Relaxed crystal structures

Fe3Zn (Pm-3m), relaxed in revTPSS:
{"group": "Pm-3m", "cell": {"a": 3.592}, "sites": [["Zn", "1a", 0, 0, 0], ["Fe", "3c", 0, 0.5, 0.5]]}

Fe3Ni (Pm-3m), relaxed in revTPSS:
{"group": "Pm-3m", "cell": {"a": 3.54}, "sites": [["Ni", "1a", 0, 0, 0], ["Fe", "3c", 0, 0.5, 0.5]]}
